Relaxed structures: Fm-3m BaF2(111) on Fdd2 Ag2O3(110)

4 cells of BaF2(111) on 2 of Ag2O3(110), with [1-21] along [001]; the film is strained by −3.9% and −4.5% in the plane and +4.0% along its normal. The learned potential PET-MAD placed the film on the substrate, for up to three pairs of terminations. DFT then relaxed up to 6 Å on each side of the interface, with the rest of the substrate held and the rest of the film rigid, and the same atoms of each slab alone.

The interface (48 Ag, 24 Ba, 48 F and 72 O atoms), relaxed in r2SCAN+rVV10:
192
Lattice="7.2418 0 0 0 8.3094 0 0 0 60.48" pbc="T T F"
O 3.3 2.692 7.152
O 6.921 2.692 7.152
Ag 1.516 2.508 7.865
Ag 5.137 2.508 7.865
O 1.356 4.848 8.459
O 4.977 4.848 8.459
O 2.186 0.571 8.638
O 5.807 0.571 8.638
Ag 1.597 6.896 8.704
Ag 5.217 6.896 8.704
O 0.461 2.494 9.787
O 4.081 2.494 9.787
Ag 3.594 4.428 9.841
Ag 7.215 4.428 9.841
O 3.266 6.417 9.969
O 6.887 6.417 9.969
Ag 2.681 1.221 10.489
Ag 6.302 1.221 10.489
O 1.444 8.162 11.2
O 5.065 8.162 11.2
O 2.31 4.089 11.301
O 5.931 4.089 11.301
Ag 2.726 6.855 11.904
Ag 6.347 6.855 11.904
O 3.204 1.684 12.435
O 6.824 1.684 12.435
Ag 0.004 3.645 12.682
Ag 3.625 3.645 12.682
O 0.492 5.615 12.732
O 4.112 5.615 12.732
Ag 1.815 1.153 13.842
Ag 5.436 1.153 13.842
O 2.302 7.492 13.792
O 5.923 7.492 13.792
O 1.397 3.11 14.072
O 5.018 3.11 14.072
Ag 0.909 6.242 14.601
Ag 4.53 6.242 14.601
O 0.562 0.748 15.295
O 4.183 0.748 15.295
O 3.278 4.902 15.295
O 6.899 4.902 15.295
Ag 0.909 3.563 15.99
Ag 4.53 3.563 15.99
O 1.397 6.694 16.518
O 5.018 6.694 16.518
Ag 1.815 0.343 16.749
Ag 5.436 0.343 16.749
O 2.302 2.312 16.798
O 5.923 2.312 16.798
O 0.492 4.189 17.859
O 4.112 4.189 17.859
Ag 0.004 6.159 17.908
Ag 3.625 6.159 17.908
O 3.207 8.117 18.139
O 6.828 8.117 18.139
Ag 2.72 2.939 18.667
Ag 6.341 2.939 18.667
O 1.468 1.599 19.362
O 5.089 1.599 19.362
O 2.373 5.754 19.362
O 5.994 5.754 19.362
Ag 2.72 0.26 20.056
Ag 6.341 0.26 20.056
O 3.207 3.391 20.585
O 6.828 3.391 20.585
Ag 0.004 5.349 20.815
Ag 3.625 5.349 20.815
O 0.492 7.319 20.865
O 4.112 7.319 20.865
O 2.302 0.887 21.925
O 5.923 0.887 21.925
Ag 1.815 2.856 21.975
Ag 5.436 2.856 21.975
O 1.397 4.814 22.205
O 5.018 4.814 22.205
Ag 0.909 7.945 22.734
Ag 4.53 7.945 22.734
O 0.562 2.451 23.428
O 4.183 2.451 23.428
O 3.278 6.606 23.428
O 6.899 6.606 23.428
Ag 0.909 5.266 24.123
Ag 4.53 5.266 24.123
O 1.397 0.088 24.651
O 5.018 0.088 24.651
Ag 1.815 2.046 24.882
Ag 5.436 2.046 24.882
O 2.302 4.016 24.931
O 5.923 4.016 24.931
O 0.5 5.893 26.004
O 4.109 5.893 25.999
Ag 0.022 7.857 26.066
Ag 3.625 7.861 26.051
O 6.844 1.502 26.247
O 3.212 1.504 26.265
Ag 2.713 4.65 26.808
Ag 6.339 4.667 26.805
O 5.069 3.307 27.444
O 1.463 3.291 27.488
O 2.385 7.516 27.53
O 6.041 7.525 27.567
Ag 6.281 1.923 28.113
Ag 2.681 1.912 28.162
O 3.225 5.137 28.714
O 6.839 5.163 28.731
Ag 0.044 7.102 29.048
Ag 3.647 7.071 28.989
O 4.046 0.71 29.173
O 0.41 0.782 29.18
O 2.318 2.647 30.023
O 5.863 2.642 29.951
Ag 5.444 4.662 30.096
Ag 1.895 4.7 30.164
O 4.903 6.53 30.415
O 1.365 6.583 30.459
Ag 0.489 2.224 30.637
Ag 4.162 2.001 30.767
O 4.235 3.853 31.481
O 0.643 4.001 31.528
F 3.011 0.887 32.446
F 6.518 2.192 32.694
F 6.447 6.755 32.951
F 2.868 4.775 33.301
Ba 1.639 6.86 33.555
Ba 5.337 4.628 33.819
Ba 1.666 2.696 33.925
Ba 5.257 0.42 33.955
F 0.482 0.544 34.817
F 0.464 4.776 34.83
F 4.006 6.743 34.828
F 4.092 2.539 34.86
F 1.665 2.624 36.549
F 5.293 4.669 36.521
F 1.661 6.795 36.495
F 5.296 0.512 36.564
Ba 0.469 0.523 37.541
Ba 0.46 4.721 37.518
Ba 4.053 6.743 37.516
Ba 4.085 2.61 37.557
F 2.865 0.532 38.532
F 6.486 2.609 38.532
F 2.865 4.687 38.532
F 6.486 6.764 38.532
F 0.461 0.534 40.25
F 4.082 2.611 40.25
F 0.461 4.688 40.25
F 4.082 6.766 40.25
Ba 2.87 0.533 41.24
Ba 6.491 2.611 41.24
Ba 2.87 4.688 41.24
Ba 6.491 6.765 41.24
F 5.279 0.532 42.228
F 1.658 2.609 42.228
F 5.279 4.687 42.228
F 1.658 6.764 42.228
F 2.875 0.534 43.946
F 6.496 2.611 43.946
F 2.875 4.688 43.946
F 6.496 6.766 43.946
Ba 5.284 0.533 44.936
Ba 1.663 2.611 44.936
Ba 5.284 4.688 44.936
Ba 1.663 6.765 44.936
F 0.451 0.532 45.924
F 4.072 2.609 45.924
F 0.451 4.687 45.924
F 4.072 6.764 45.924
F 5.289 0.534 47.642
F 1.668 2.611 47.642
F 5.289 4.688 47.642
F 1.668 6.766 47.642
Ba 0.449 0.533 48.64
Ba 4.07 2.61 48.64
Ba 0.449 4.688 48.64
Ba 4.07 6.765 48.64
F 2.863 0.533 49.643
F 6.484 2.61 49.643
F 2.863 4.688 49.643
F 6.484 6.765 49.643
F 0.457 0.528 51.328
F 4.077 2.606 51.328
F 0.457 4.683 51.328
F 4.077 6.76 51.328
Ba 2.864 0.526 52.336
Ba 6.485 2.603 52.336
Ba 2.864 4.68 52.336
Ba 6.485 6.758 52.336
F 5.276 0.528 53.291
F 1.655 2.605 53.291
F 5.276 4.683 53.291
F 1.655 6.76 53.291

The strained slab of Fm-3m BaF2(111) alone (24 Ba and 48 F atoms), relaxed in r2SCAN+rVV10:
72
Lattice="7.2418 0 0 0 8.3094 0 0 0 33.6" pbc="T T F"
F 2.895 0.511 6.599
F 6.515 2.588 6.597
F 2.895 4.668 6.601
F 6.517 6.741 6.6
Ba 5.303 0.508 7.552
Ba 1.682 2.588 7.552
Ba 5.304 4.663 7.554
Ba 1.682 6.742 7.559
F 0.471 0.511 8.561
F 4.093 2.585 8.561
F 0.47 4.664 8.562
F 4.093 6.74 8.563
F 5.309 0.509 10.246
F 1.687 2.589 10.245
F 5.309 4.663 10.247
F 1.687 6.743 10.246
Ba 0.474 0.51 11.248
Ba 4.095 2.585 11.246
Ba 0.474 4.664 11.248
Ba 4.095 6.74 11.249
F 2.884 0.509 12.244
F 6.504 2.587 12.244
F 2.884 4.664 12.244
F 6.504 6.742 12.244
F 0.479 0.511 13.962
F 4.1 2.588 13.962
F 0.479 4.666 13.962
F 4.1 6.743 13.962
Ba 2.888 0.511 14.952
Ba 6.509 2.588 14.952
Ba 2.888 4.665 14.952
Ba 6.509 6.743 14.952
F 5.298 0.509 15.94
F 1.677 2.587 15.94
F 5.298 4.664 15.94
F 1.677 6.742 15.94
F 2.893 0.511 17.658
F 6.514 2.588 17.658
F 2.893 4.666 17.658
F 6.514 6.743 17.658
Ba 5.302 0.511 18.648
Ba 1.681 2.588 18.648
Ba 5.302 4.665 18.648
Ba 1.681 6.743 18.648
F 0.47 0.509 19.636
F 4.091 2.587 19.636
F 0.47 4.664 19.636
F 4.091 6.742 19.636
F 5.307 0.511 21.354
F 1.686 2.588 21.354
F 5.307 4.666 21.354
F 1.686 6.743 21.354
Ba 0.468 0.51 22.352
Ba 4.088 2.588 22.352
Ba 0.468 4.665 22.352
Ba 4.088 6.742 22.352
F 2.881 0.51 23.355
F 6.502 2.588 23.355
F 2.881 4.665 23.355
F 6.502 6.742 23.355
F 0.475 0.506 25.04
F 4.096 2.583 25.04
F 0.475 4.66 25.04
F 4.096 6.738 25.04
Ba 2.882 0.503 26.048
Ba 6.503 2.581 26.048
Ba 2.882 4.658 26.048
Ba 6.503 6.735 26.048
F 5.294 0.505 27.003
F 1.673 2.583 27.003
F 5.294 4.66 27.003
F 1.673 6.737 27.003
